Relaxed point defects in La7YAl8O24 (Pm-3m)

Each is one defect in a periodic cell, named by the atoms that it adds and removes. Nearby atoms may have rearranged, and its site needn't be the most stable one. Unless it was free, the lattice is the bulk crystal's, which may come from another functional.

Ge in place of one Al atom (Al15GeLa14O48Y2, charge -1), loosely relaxed in HSE06:
80
Lattice="7.5492 7.5492 0 7.5492 0 -7.5492 0 7.5492 -7.5492" pbc="T T T"
O 5.928 7.57 -13.385
O 9.777 11.438 -13.391
Ge 9.41 9.451 -13.192
Al 13.193 13.202 -13.204
O 12.901 11.323 -12.963
O 9.208 7.278 -12.788
O 5.64 5.849 -11.329
La 7.486 7.539 -11.295
O 5.662 9.236 -11.323
Y 11.257 11.331 -11.293
La 15.066 11.309 -11.322
O 9.499 12.937 -11.32
O 9.495 9.839 -11.193
O 9.57 7.531 -9.677
O 13.325 11.322 -9.638
Al 5.643 5.642 -9.458
Al 9.439 5.626 -9.453
O 7.543 5.799 -9.49
Al 5.649 9.445 -9.465
O 11.322 9.631 -9.478
O 11.32 13.015 -9.472
O 7.541 9.286 -9.43
Al 13.186 9.441 -9.444
Al 9.44 9.459 -9.408
Al 9.433 13.206 -9.443
O 5.503 7.538 -9.267
O 13.06 7.546 -9.256
O 9.286 3.762 -9.207
O 9.278 11.35 -9.134
O 2.049 9.151 -7.775
O 5.578 2.085 -7.562
La 7.528 3.787 -7.573
O 5.681 5.46 -7.557
O 1.867 5.911 -7.55
O 9.403 5.877 -7.562
La 7.552 7.539 -7.568
La 11.339 7.544 -7.554
O 9.445 9.199 -7.557
O 5.619 9.616 -7.563
La 7.526 11.33 -7.552
La 11.326 11.338 -7.575
La 3.793 7.536 -7.539
La 0.063 7.592 -7.54
O 5.655 13.022 -7.541
O 9.635 11.295 -5.903
O 5.892 7.529 -5.837
O 7.268 2.434 -5.674
Al 9.449 5.688 -5.656
O 3.771 5.913 -5.713
O 11.335 5.97 -5.68
O 11.291 9.169 -5.657
Al 9.43 9.435 -5.674
O 7.532 9.65 -5.695
Al 5.557 1.95 -5.643
O 7.528 5.422 -5.644
Al 1.899 5.563 -5.631
Al 5.615 5.641 -5.644
O 3.864 9.165 -5.627
Al 5.67 9.439 -5.642
O 7.517 12.906 -5.647
O 9.192 7.545 -5.454
O 5.171 3.819 -5.398
O 1.889 2.145 -3.812
La 7.514 3.798 -3.768
O 5.638 5.852 -3.765
La 3.76 7.53 -3.802
La 7.501 7.539 -3.752
La 11.332 7.548 -3.791
O 5.709 9.238 -3.764
Y 3.724 3.761 -3.691
O 1.989 5.232 -3.748
O 9.565 7.519 -2.197
O 3.794 2.109 -2.054
O 5.785 3.782 -2.07
Al 1.903 1.886 -1.98
O 3.775 5.468 -1.898
Al 5.651 5.66 -1.883
O 7.539 5.824 -1.891
O 7.541 9.288 -1.872
La 3.783 3.755 -0.04
